Relaxed structures from a DFT study of these cases:
- Mo(CO)6 adsorbed on a full inhibitor layer of butylamine (bound by BuNH2 + OH* → C4H10N* + H2O; 3.6 per nm²) on amorphous Al2O3 with 7.2 OH per nm²
- the reaction Mo(CO)6 → Mo(CO)5* + CO at a full inhibitor layer of butylamine (bound by BuNH2 + OH* → C4H10N* + H2O; 3.6 per nm²) on amorphous Al2O3 with 7.2 OH per nm²
- Mo(CO)6 adsorbed on a full inhibitor layer of butylamine (bound by BuNH2 + OH* → C4H10N* + H2O; 3.6 per nm²), less one molecule per cell, on amorphous Al2O3 with 7.2 OH per nm²
- the reaction Mo(CO)6 → Mo(CO)5* + CO at a full inhibitor layer of butylamine (bound by BuNH2 + OH* → C4H10N* + H2O; 3.6 per nm²), less one molecule per cell, on amorphous Al2O3 with 7.2 OH per nm²

They can include metastable forms and reference structures, such as a clean host or a free molecule. Learned potentials proposed many of the starting structures, and made any amorphous part.

A slab (Al36C22H50MoN4O63), relaxed in r2SCAN+rVV10 with the first 52 atoms held:
176
Lattice="10.3634 0 0 -0.0736 10.699 0 0 0 32.5" pbc="T T F"
H 0.559 4.656 6
H 9.607 0.713 6.199
H 5.632 10.403 6.731
O 0.467 5.129 6.829
O 9.748 10.666 6.761
H 9.216 6.821 7.071
O 5.081 10.394 7.52
H 5.85 3.325 7.611
H 1.074 0.032 7.696
O 8.667 6.339 7.703
O 9.895 2.857 7.856
O 7.309 9.059 7.923
O 7.394 1.112 8.008
O 5.21 2.731 8.013
O 2.407 3.369 8.13
Al 9.449 4.684 8.081
Al 1.776 5.05 8.104
O 2.843 6.349 8.106
Al 8.641 10.293 8.097
O 1.708 0.529 8.281
Al 1.059 2.227 8.485
Al 5.694 1.061 8.626
O 7.882 4.029 8.639
O 9.609 8.793 8.656
Al 8.473 2.212 8.85
Al 5.698 9.097 8.78
Al 8.071 7.672 8.858
O 3.776 9.044 9.201
Al 3.864 3.176 9.336
O 0.419 4.942 9.326
O 9.387 0.712 9.424
Al 3.141 7.388 9.432
O 4.031 1.361 9.509
O 6.329 7.542 9.528
Al 2.936 10.63 9.5
O 5.972 10.427 9.972
Al 6.879 4.149 10.114
O 0.801 2.328 10.245
O 5.134 4.168 10.174
Al 10.305 8.272 10.16
O 1.593 7.613 10.329
O 9.011 7.104 10.36
O 7.605 2.534 10.503
O 2.728 4.054 10.619
Al 0.226 0.58 10.739
O 4.096 6.629 10.674
Al 0.954 4.024 10.781
O 1.936 10.629 10.955
O 7.274 5.504 11.122
Al 5.875 6.843 11.183
O 9.971 9.604 11.252
Al 4.009 4.947 11.604
Al 8.883 5.964 11.698
Al 5.935 10.109 11.664
O 10.098 4.619 11.945
Al 8.123 1.659 12.007
Al 1.975 7.211 12.089
O 9.855 1.34 12.247
O 6.34 8.39 12.177
O 7.33 0.2 12.382
O 5.269 5.914 12.591
Al 2.571 10.38 12.634
O 4.47 10.582 12.577
O 4.542 3.506 12.7
O 2.539 5.655 12.714
O 0.285 7.472 12.736
O 2.798 8.544 12.875
Al 10.063 9.164 12.898
O 2.328 1.409 13.198
O 7.557 2.729 13.396
O 8.639 5.954 13.467
O 0.919 10.181 13.523
Al 3.448 2.581 13.714
Al 0.528 1.172 13.847
Al 5.915 3.293 13.791
Al 9.894 4.583 13.794
Al 7.102 8.597 13.795
O 8.843 8.723 14.083
O 0.266 2.962 14.193
Al 4.967 0.084 14.321
Al 5.22 6.223 14.264
O 4.963 1.876 14.526
H 1.223 3.266 14.558
Al 2.389 5.434 14.619
O 0.638 5.627 14.632
O 2.601 3.689 14.719
O 6.59 7.199 14.744
Al 10.213 7.247 14.669
Al 2.792 8.402 14.688
O 6.453 10.009 14.74
O 6.099 4.73 14.842
O 9.225 0.892 14.861
Al 8.523 2.532 14.938
O 3.667 6.766 14.871
Al 7.712 5.712 15.012
O 3.581 9.917 15.035
O 8.735 4.224 15.241
O 1.227 8.092 15.351
Al 7.868 0.049 15.628
H 2.322 0.549 15.726
N 1.343 0.832 15.813
H 0.809 10.631 15.956
N 8.922 6.807 16.099
H 6.368 2.065 16.249
N 7.346 1.8 16.279
H 8.415 7.655 16.343
H 0.39 2.479 16.702
N 2.333 5.381 16.717
H 1.521 4.801 16.907
C 1.115 1.704 16.983
H 2.095 6.318 17.038
C 4.763 0.761 17.073
H 3.757 3.901 17.05
H 10.136 5.418 17.055
O 7.965 9.744 17.085
H 2.038 2.235 17.211
H 4.305 5.541 17.346
C 9.494 6.252 17.34
H 8.853 9.497 17.356
H 8.975 2.171 17.547
H 7.402 4.106 17.502
C 3.472 4.858 17.494
C 7.893 2.066 17.638
O 3.697 8.388 17.585
O 4.141 1.463 17.706
O 6.402 6.1 17.679
H 0.779 7.618 17.688
H 10.041 0.438 17.892
C 4.735 8.755 17.914
H 8.713 5.807 17.957
H 2.195 10.285 18.045
C 6.636 7.141 18.11
C 0.598 0.943 18.199
C 10.258 7.242 18.212
H 7.725 1.201 18.287
C 7.352 3.328 18.261
H 9.624 8.12 18.391
H 6.295 3.197 18.507
C 1.488 10.622 18.807
Mo 6.521 9.009 18.855
H 0.289 1.662 18.968
C 3.142 4.718 18.973
H 2.269 4.057 19.081
H 0.929 9.73 19.09
H 9.185 3.922 19.196
H 0.644 5.615 19.382
H 2.834 5.697 19.351
H 4.543 3.188 19.54
C 8.14 3.77 19.492
C 0.241 6.617 19.562
C 5.99 0.064 19.719
H 5.149 4.822 19.741
H 2.829 1.37 19.832
H 7.775 4.753 19.808
H 2.124 7.671 19.832
C 4.261 4.193 19.86
C 2.288 0.444 20.038
H 9.68 6.459 20.129
C 8.094 9.029 20.176
O 5.531 0.918 20.331
C 5.535 8.205 20.327
H 8.446 1.821 20.428
C 1.229 7.414 20.405
H 2.935 10.415 20.418
C 8.086 2.822 20.683
H 1.574 0.65 20.841
H 0.793 8.345 20.764
H 7.067 2.72 21.057
O 8.819 9.041 21.062
O 4.942 7.703 21.181
C 3.852 4.157 21.327
H 1.548 6.843 21.279
H 8.708 3.193 21.499
H 2.963 3.536 21.467
H 3.624 5.16 21.692
H 4.645 3.744 21.952

A slab (Al36C21H50MoN4O62), relaxed in r2SCAN+rVV10 with the first 52 atoms held:
174
Lattice="10.3634 0 0 -0.0736 10.699 0 0 0 32.5" pbc="T T F"
H 0.559 4.656 6
H 9.607 0.713 6.199
H 5.632 10.403 6.731
O 0.467 5.129 6.829
O 9.748 10.666 6.761
H 9.216 6.821 7.071
O 5.081 10.394 7.52
H 5.85 3.325 7.611
H 1.074 0.032 7.696
O 8.667 6.339 7.703
O 9.895 2.857 7.856
O 7.309 9.059 7.923
O 7.394 1.112 8.008
O 5.21 2.731 8.013
O 2.407 3.369 8.13
Al 9.449 4.684 8.081
Al 1.776 5.05 8.104
O 2.843 6.349 8.106
Al 8.641 10.293 8.097
O 1.708 0.529 8.281
Al 1.059 2.227 8.485
Al 5.694 1.061 8.626
O 7.882 4.029 8.639
O 9.609 8.793 8.656
Al 8.473 2.212 8.85
Al 5.698 9.097 8.78
Al 8.071 7.672 8.858
O 3.776 9.044 9.201
Al 3.864 3.176 9.336
O 0.419 4.942 9.326
O 9.387 0.712 9.424
Al 3.141 7.388 9.432
O 4.031 1.361 9.509
O 6.329 7.542 9.528
Al 2.936 10.63 9.5
O 5.972 10.427 9.972
Al 6.879 4.149 10.114
O 0.801 2.328 10.245
O 5.134 4.168 10.174
Al 10.305 8.272 10.16
O 1.593 7.613 10.329
O 9.011 7.104 10.36
O 7.605 2.534 10.503
O 2.728 4.054 10.619
Al 0.226 0.58 10.739
O 4.096 6.629 10.674
Al 0.954 4.024 10.781
O 1.936 10.629 10.955
O 7.274 5.504 11.122
Al 5.875 6.843 11.183
O 9.971 9.604 11.252
Al 4.009 4.947 11.604
Al 8.882 5.961 11.695
Al 5.94 10.108 11.663
O 10.101 4.626 11.943
Al 8.126 1.66 12
Al 1.974 7.221 12.099
O 9.858 1.347 12.245
O 6.342 8.387 12.174
O 7.338 0.198 12.376
O 5.272 5.91 12.59
Al 2.569 10.384 12.627
O 4.47 10.577 12.568
O 4.544 3.503 12.7
O 2.535 5.659 12.715
O 0.286 7.488 12.759
O 2.796 8.555 12.89
Al 10.061 9.178 12.906
O 2.345 1.412 13.194
O 7.541 2.728 13.381
O 8.651 5.962 13.466
O 0.922 10.195 13.525
Al 3.457 2.583 13.729
Al 0.549 1.193 13.846
Al 5.907 3.286 13.798
Al 9.919 4.585 13.794
Al 7.094 8.59 13.794
O 8.832 8.766 14.098
O 0.327 2.985 14.163
Al 4.964 0.086 14.304
Al 5.221 6.218 14.261
O 4.966 1.868 14.537
H 1.259 3.282 14.55
Al 2.405 5.443 14.628
O 2.652 3.709 14.74
O 0.649 5.634 14.65
O 6.592 7.192 14.743
Al 10.223 7.252 14.69
Al 2.801 8.415 14.709
O 6.449 10.013 14.721
O 9.254 0.931 14.846
O 6.106 4.728 14.846
Al 8.473 2.529 14.928
O 3.673 6.774 14.857
Al 7.719 5.702 14.994
O 3.62 9.912 15.075
O 8.746 4.209 15.22
O 1.23 8.106 15.37
Al 7.914 0.021 15.554
H 2.368 0.533 15.716
N 1.396 0.839 15.811
H 0.845 10.649 15.967
N 8.9 6.789 16.104
N 7.321 1.752 16.25
H 6.328 1.961 16.267
H 8.379 7.626 16.356
H 0.526 2.522 16.717
N 2.376 5.407 16.737
H 1.573 4.816 16.935
C 1.213 1.711 16.99
O 7.982 9.69 16.984
H 3.775 3.913 17.133
H 10.19 5.458 17.052
H 2.127 6.344 17.05
H 2.17 2.188 17.222
C 9.468 6.219 17.344
H 8.844 9.453 17.334
H 9 2.239 17.427
H 4.368 5.553 17.355
O 3.641 8.14 17.43
H 7.471 4.149 17.513
C 3.513 4.898 17.53
C 7.926 2.08 17.572
C 4.659 8.628 17.655
H 0.633 7.68 17.821
H 10.208 0.334 17.862
H 8.7 5.686 17.905
O 4.744 1.275 18.001
C 0.681 0.956 18.203
H 7.843 1.225 18.248
C 7.348 3.321 18.212
H 2.381 10.428 18.196
C 5.451 0.41 18.268
C 10.112 7.23 18.286
H 6.272 3.198 18.356
O 6.557 6.195 18.511
H 9.404 8.051 18.473
C 6.643 7.34 18.581
Mo 6.31 9.317 18.589
C 1.728 0.106 18.924
H 0.245 1.665 18.917
C 3.17 4.83 19.013
H 2.26 4.222 19.127
H 9.095 3.754 19.397
H 2.907 5.838 19.356
H 1.18 9.924 19.359
C 8.013 3.645 19.548
H 0.594 5.642 19.453
H 2.822 1.837 19.641
H 4.483 3.24 19.622
C 0.072 6.587 19.632
H 5.164 4.839 19.824
C 4.244 4.262 19.93
H 7.659 4.619 19.887
C 2.418 0.898 20.026
C 7.745 9.736 20.012
H 9.496 6.315 20.125
H 1.843 7.759 20.089
C 5.17 9.021 20.143
H 8.234 1.662 20.428
H 3.24 0.343 20.481
C 7.75 2.614 20.64
C 0.903 7.46 20.559
H 6.677 2.427 20.749
H 1.705 1.144 20.817
H 0.366 8.372 20.831
O 8.443 9.855 20.913
O 4.507 8.802 21.062
C 3.799 4.268 21.387
H 2.885 3.685 21.521
H 1.148 6.935 21.484
H 8.127 2.96 21.604
H 3.596 5.287 21.726
H 4.563 3.845 22.041

A slab (Al36C22H50MoN4O63), relaxed in r2SCAN+rVV10 with the first 52 atoms held:
176
Lattice="10.3634 0 0 -0.0736 10.699 0 0 0 32.5" pbc="T T F"
H 0.559 4.656 6
H 9.607 0.713 6.199
H 5.632 10.403 6.731
O 0.467 5.129 6.829
O 9.748 10.666 6.761
H 9.216 6.821 7.071
O 5.081 10.394 7.52
H 5.85 3.325 7.611
H 1.074 0.032 7.696
O 8.667 6.339 7.703
O 9.895 2.857 7.856
O 7.309 9.059 7.923
O 7.394 1.112 8.008
O 5.21 2.731 8.013
O 2.407 3.369 8.13
Al 9.449 4.684 8.081
Al 1.776 5.05 8.104
O 2.843 6.349 8.106
Al 8.641 10.293 8.097
O 1.708 0.529 8.281
Al 1.059 2.227 8.485
Al 5.694 1.061 8.626
O 7.882 4.029 8.639
O 9.609 8.793 8.656
Al 8.473 2.212 8.85
Al 5.698 9.097 8.78
Al 8.071 7.672 8.858
O 3.776 9.044 9.201
Al 3.864 3.176 9.336
O 0.419 4.942 9.326
O 9.387 0.712 9.424
Al 3.141 7.388 9.432
O 4.031 1.361 9.509
O 6.329 7.542 9.528
Al 2.936 10.63 9.5
O 5.972 10.427 9.972
Al 6.879 4.149 10.114
O 0.801 2.328 10.245
O 5.134 4.168 10.174
Al 10.305 8.272 10.16
O 1.593 7.613 10.329
O 9.011 7.104 10.36
O 7.605 2.534 10.503
O 2.728 4.054 10.619
Al 0.226 0.58 10.739
O 4.096 6.629 10.674
Al 0.954 4.024 10.781
O 1.936 10.629 10.955
O 7.274 5.504 11.122
Al 5.875 6.843 11.183
O 9.971 9.604 11.252
Al 4.009 4.947 11.604
Al 8.885 5.964 11.7
Al 5.933 10.111 11.664
O 10.096 4.612 11.949
Al 8.122 1.662 12.014
Al 1.978 7.21 12.086
O 9.855 1.343 12.25
O 6.337 8.392 12.177
O 7.327 0.201 12.384
O 5.27 5.913 12.589
Al 2.571 10.383 12.631
O 4.47 10.587 12.577
O 4.54 3.507 12.705
O 2.54 5.655 12.717
O 0.284 7.464 12.725
O 2.803 8.545 12.868
Al 10.064 9.155 12.894
O 2.326 1.409 13.21
O 7.56 2.725 13.413
O 8.64 5.954 13.471
O 0.921 10.174 13.508
Al 3.444 2.586 13.727
Al 0.522 1.159 13.85
Al 5.916 3.294 13.794
Al 9.889 4.578 13.798
Al 7.101 8.603 13.794
O 8.844 8.714 14.075
O 0.254 2.949 14.22
Al 4.968 0.089 14.32
Al 5.222 6.223 14.261
O 4.964 1.879 14.533
H 1.199 3.255 14.591
Al 2.386 5.437 14.623
O 0.635 5.621 14.631
O 2.604 3.693 14.737
O 6.59 7.202 14.74
Al 10.207 7.24 14.659
Al 2.798 8.401 14.679
O 6.452 10.011 14.748
O 6.1 4.733 14.842
O 9.208 0.877 14.861
O 3.671 6.769 14.871
Al 8.535 2.531 14.959
Al 7.711 5.717 15.018
O 3.588 9.914 15.037
O 8.735 4.229 15.246
O 1.229 8.086 15.328
Al 7.855 0.052 15.651
H 2.276 0.436 15.694
N 1.306 0.758 15.786
H 0.738 10.574 15.924
N 8.919 6.821 16.098
H 6.379 2.069 16.235
N 7.356 1.803 16.307
H 8.42 7.679 16.325
N 2.334 5.425 16.724
H 0.24 2.209 16.863
H 1.52 4.859 16.948
C 1.147 1.603 16.976
H 1.974 2.314 16.996
H 2.11 6.374 17.018
C 4.731 0.79 17.12
H 3.693 3.905 17.127
H 10.148 5.471 17.094
O 7.92 9.76 17.121
H 4.343 5.527 17.235
C 9.502 6.31 17.352
H 7.739 4.099 17.456
C 3.483 4.914 17.492
H 8.802 9.603 17.47
O 6.417 6.073 17.618
H 0.754 7.73 17.609
O 3.55 8.505 17.615
C 7.794 2.006 17.715
O 4.025 1.388 17.771
H 8.877 1.849 17.766
C 4.622 8.783 17.924
H 8.73 5.885 17.997
C 6.59 7.122 18.055
C 7.443 3.387 18.223
C 10.26 7.346 18.171
H 1.876 0.056 18.283
H 0.137 0.248 18.31
C 1.083 0.811 18.277
H 7.352 1.232 18.35
H 6.355 3.458 18.31
H 9.603 8.21 18.339
Mo 6.419 8.965 18.855
C 3.23 4.916 18.992
H 2.288 4.386 19.181
H 3.072 5.947 19.329
H 9.186 3.889 19.367
H 0.783 5.832 19.406
C 1.194 1.691 19.514
H 2.155 2.212 19.482
H 0.421 2.468 19.477
H 4.519 3.265 19.487
C 8.11 3.767 19.541
C 0.301 6.804 19.536
H 2.135 7.944 19.72
H 5.246 4.841 19.751
H 7.748 4.757 19.842
C 5.724 10.648 19.793
C 4.313 4.277 19.851
H 9.764 6.608 20.128
C 7.967 8.932 20.208
C 1.227 7.743 20.294
C 5.451 8.089 20.291
O 5.245 0.731 20.425
H 8.282 1.793 20.451
H 0.743 8.702 20.482
C 7.884 2.786 20.683
C 1.083 0.916 20.819
H 1.888 0.184 20.907
H 0.134 0.377 20.881
H 6.82 2.672 20.897
O 4.872 7.558 21.138
O 8.66 8.89 21.119
C 3.905 4.213 21.317
H 1.527 7.328 21.259
H 2.994 3.62 21.438
H 8.376 3.127 21.595
H 1.142 1.581 21.682
H 3.713 5.212 21.711
H 4.682 3.753 21.93

A slab (Al36C18H41MoN3O64), relaxed in r2SCAN+rVV10 with the first 52 atoms held:
163
Lattice="10.3634 0 0 -0.0736 10.699 0 0 0 30" pbc="T T F"
H 0.559 4.656 6
H 9.607 0.713 6.199
H 5.632 10.403 6.731
O 0.467 5.129 6.829
O 9.748 10.666 6.761
H 9.216 6.821 7.071
O 5.081 10.394 7.52
H 5.85 3.325 7.611
H 1.074 0.032 7.696
O 8.667 6.339 7.703
O 9.895 2.857 7.856
O 7.309 9.059 7.923
O 7.394 1.112 8.008
O 5.21 2.731 8.013
O 2.407 3.369 8.13
Al 9.449 4.684 8.081
Al 1.776 5.05 8.104
O 2.843 6.349 8.106
Al 8.641 10.293 8.097
O 1.708 0.529 8.281
Al 1.059 2.227 8.485
Al 5.694 1.061 8.626
O 7.882 4.029 8.639
O 9.609 8.793 8.656
Al 8.473 2.212 8.85
Al 5.698 9.097 8.78
Al 8.071 7.672 8.858
O 3.776 9.044 9.201
Al 3.864 3.176 9.336
O 0.419 4.942 9.326
O 9.387 0.712 9.424
Al 3.141 7.388 9.432
O 4.031 1.361 9.509
O 6.329 7.542 9.528
Al 2.936 10.63 9.5
O 5.972 10.427 9.972
Al 6.879 4.149 10.114
O 0.801 2.328 10.245
O 5.134 4.168 10.174
Al 10.305 8.272 10.16
O 1.593 7.613 10.329
O 9.011 7.104 10.36
O 7.605 2.534 10.503
O 2.728 4.054 10.619
Al 0.226 0.58 10.739
O 4.096 6.629 10.674
Al 0.954 4.024 10.781
O 1.936 10.629 10.955
O 7.274 5.504 11.122
Al 5.875 6.843 11.183
O 9.971 9.604 11.252
Al 4.009 4.947 11.604
Al 8.876 5.946 11.695
Al 5.943 10.126 11.664
O 10.108 4.633 11.941
Al 8.143 1.677 12.005
Al 1.965 7.236 12.111
O 9.877 1.364 12.225
O 6.336 8.391 12.159
O 7.335 0.225 12.374
O 5.28 5.9 12.583
Al 2.585 10.406 12.624
O 4.481 10.586 12.58
O 4.543 3.497 12.693
O 2.533 5.677 12.727
O 0.278 7.53 12.84
O 2.813 8.569 12.872
Al 10.049 9.223 12.922
O 2.388 1.423 13.229
O 7.548 2.756 13.37
O 8.673 5.944 13.471
O 0.94 10.214 13.514
Al 0.578 1.226 13.845
Al 3.485 2.603 13.779
Al 5.916 3.296 13.771
Al 9.94 4.563 13.801
Al 7.049 8.583 13.783
O 0.455 3.028 14.114
O 8.76 8.985 14.114
Al 5.004 0.09 14.318
Al 5.259 6.194 14.255
O 5.006 1.876 14.551
H 1.314 3.316 14.57
O 9.305 1.015 14.739
Al 2.444 5.469 14.655
O 0.681 5.598 14.672
Al -0.032 7.216 14.739
O 6.627 7.171 14.725
Al 2.868 8.421 14.676
O 6.458 9.987 14.723
O 2.8 3.769 14.834
O 6.143 4.717 14.837
O 3.727 6.791 14.838
Al 8.4 2.494 14.959
Al 7.76 5.694 15.005
O 3.665 9.903 15.095
O 8.763 4.163 15.239
Al 8.075 10.519 15.342
O 1.328 8.08 15.389
H 2.322 0.444 15.693
N 1.357 0.772 15.802
H 0.776 10.595 15.949
O 7.377 1.543 16.082
N 8.936 6.816 16.09
H 6.432 1.705 16.183
H 8.482 7.706 16.314
N 2.368 5.604 16.77
O 8.534 9.686 16.782
H 1.844 2.476 16.895
H 4.389 5.061 16.916
C 1.23 1.579 17.022
H 1.879 6.477 16.962
H 4.048 1.847 17.129
H 0.188 1.911 17.099
H 1.755 4.848 17.055
H 4.078 7.602 17.097
H 10.153 5.491 17.168
C 9.459 6.305 17.383
C 3.633 5.548 17.539
H 3.105 10.23 17.511
H 0.475 7.94 17.616
H 8.272 10.037 17.632
O 6.475 3.815 17.735
H 6.196 6.519 17.788
H 8.641 5.853 17.965
C 4.1 6.932 17.961
H 5.994 8.98 18.039
C 4.111 1.371 18.112
H 5.117 0.95 18.211
C 10.104 7.401 18.227
C 3.054 0.286 18.293
C 1.618 0.815 18.287
H 3.507 4.918 18.427
H 0.851 10.673 18.406
C 5.509 6.935 18.535
H 9.337 8.141 18.468
C 7.004 3.565 18.714
H 3.399 7.346 18.697
H 4.003 2.16 18.864
C 5.975 8.331 18.92
H 1.475 1.47 19.153
O 0.412 3.761 19.187
H 3.152 10.472 19.245
H 1.198 6.219 19.303
H 6.979 8.314 19.347
H 5.554 6.268 19.405
C 0.382 6.917 19.52
O 8.333 0.088 19.661
C 9.755 3.562 19.659
H 5.303 8.781 19.657
H 1.655 8.648 19.792
C 8.181 1.185 19.946
H 10.015 6.351 20.109
C 0.91 8.078 20.353
Mo 7.93 3.138 20.496
H 0.102 8.767 20.613
C 7.69 5.096 21.091
C 6.093 2.658 21.287
H 1.375 7.737 21.28
O 7.556 6.175 21.437
O 5.07 2.381 21.709
C 8.834 2.73 22.295
O 9.336 2.502 23.294

A slab (Al36C18H41MoN3O64), relaxed in r2SCAN+rVV10 with the first 52 atoms held:
163
Lattice="10.3634 0 0 -0.0736 10.699 0 0 0 30" pbc="T T F"
H 0.559 4.656 6
H 9.607 0.713 6.199
H 5.632 10.403 6.731
O 0.467 5.129 6.829
O 9.748 10.666 6.761
H 9.216 6.821 7.071
O 5.081 10.394 7.52
H 5.85 3.325 7.611
H 1.074 0.032 7.696
O 8.667 6.339 7.703
O 9.895 2.857 7.856
O 7.309 9.059 7.923
O 7.394 1.112 8.008
O 5.21 2.731 8.013
O 2.407 3.369 8.13
Al 9.449 4.684 8.081
Al 1.776 5.05 8.104
O 2.843 6.349 8.106
Al 8.641 10.293 8.097
O 1.708 0.529 8.281
Al 1.059 2.227 8.485
Al 5.694 1.061 8.626
O 7.882 4.029 8.639
O 9.609 8.793 8.656
Al 8.473 2.212 8.85
Al 5.698 9.097 8.78
Al 8.071 7.672 8.858
O 3.776 9.044 9.201
Al 3.864 3.176 9.336
O 0.419 4.942 9.326
O 9.387 0.712 9.424
Al 3.141 7.388 9.432
O 4.031 1.361 9.509
O 6.329 7.542 9.528
Al 2.936 10.63 9.5
O 5.972 10.427 9.972
Al 6.879 4.149 10.114
O 0.801 2.328 10.245
O 5.134 4.168 10.174
Al 10.305 8.272 10.16
O 1.593 7.613 10.329
O 9.011 7.104 10.36
O 7.605 2.534 10.503
O 2.728 4.054 10.619
Al 0.226 0.58 10.739
O 4.096 6.629 10.674
Al 0.954 4.024 10.781
O 1.936 10.629 10.955
O 7.274 5.504 11.122
Al 5.875 6.843 11.183
O 9.971 9.604 11.252
Al 4.009 4.947 11.604
Al 8.877 5.944 11.691
Al 5.94 10.127 11.663
O 10.109 4.632 11.939
Al 8.141 1.675 12.005
Al 1.967 7.237 12.113
O 9.876 1.364 12.225
O 6.334 8.394 12.155
O 7.334 0.223 12.376
O 5.279 5.901 12.584
Al 2.585 10.406 12.626
O 4.48 10.587 12.582
O 4.543 3.497 12.693
O 2.537 5.68 12.73
O 0.28 7.533 12.841
O 2.814 8.569 12.878
Al 10.049 9.225 12.922
O 2.388 1.424 13.229
O 7.544 2.754 13.37
O 8.676 5.943 13.465
O 0.94 10.215 13.516
Al 0.578 1.227 13.846
Al 3.486 2.603 13.778
Al 5.914 3.299 13.773
Al 9.941 4.562 13.798
Al 7.051 8.591 13.776
O 0.457 3.029 14.111
O 8.761 8.99 14.115
Al 5.001 0.091 14.322
Al 5.259 6.2 14.256
O 5.005 1.877 14.553
H 1.316 3.318 14.566
O 9.303 1.017 14.74
Al 2.449 5.47 14.657
O 0.684 5.597 14.667
Al -0.03 7.214 14.735
O 6.632 7.174 14.71
Al 2.867 8.42 14.683
O 6.457 9.989 14.727
O 2.803 3.771 14.833
O 6.143 4.722 14.838
O 3.73 6.793 14.854
Al 8.396 2.494 14.959
Al 7.758 5.698 14.994
O 3.661 9.905 15.098
O 8.761 4.164 15.233
Al 8.075 10.52 15.346
O 1.325 8.078 15.394
H 2.302 0.409 15.684
N 1.352 0.778 15.8
H 0.734 10.629 15.974
O 7.375 1.546 16.086
N 8.939 6.807 16.079
H 6.429 1.705 16.181
H 8.49 7.696 16.315
N 2.324 5.609 16.772
O 8.535 9.694 16.792
H 1.975 2.453 16.862
H 1.725 6.42 16.913
C 1.278 1.622 16.999
H 0.273 2.054 17.048
H 1.789 4.789 17.037
H 4.07 1.56 17.115
H 4.393 5.404 17.065
H 10.146 5.459 17.144
H 3.759 7.839 17.238
C 9.439 6.259 17.364
H 6.247 8.07 17.419
H 2.846 10.058 17.517
C 3.523 5.741 17.632
H 8.206 10.015 17.63
O 6.14 3.717 17.7
H 0.466 7.869 17.716
H 6.36 6.346 17.754
H 8.615 5.778 17.912
H 5.049 0.487 18.117
C 4.112 1.051 18.083
C 3.69 7.176 18.107
C 6.223 7.326 18.22
C 2.916 0.129 18.293
C 1.572 0.858 18.29
C 10.045 7.331 18.263
H 0.77 0.126 18.449
H 3.434 5.081 18.503
H 9.277 8.084 18.459
H 2.785 7.466 18.649
C 6.642 3.478 18.696
H 4.151 1.825 18.856
H 7.08 7.505 18.872
C 4.912 7.395 18.99
H 1.537 1.559 19.131
O 0.031 3.603 19.195
H 2.952 10.305 19.249
H 1.049 6.121 19.42
H 4.83 8.379 19.464
C 0.21 6.806 19.589
O 7.642 10.67 19.631
C 9.37 3.405 19.659
H 4.91 6.664 19.808
C 7.658 1.073 19.934
H 1.392 8.569 20.041
H 9.797 6.211 20.084
Mo 7.529 3.038 20.491
C 0.637 7.937 20.516
H 10.148 8.578 20.757
C 7.373 5.008 21.072
C 5.675 2.664 21.296
O 7.277 6.094 21.409
H 1.053 7.563 21.453
O 4.64 2.453 21.729
C 8.427 2.587 22.285
O 8.928 2.334 23.279
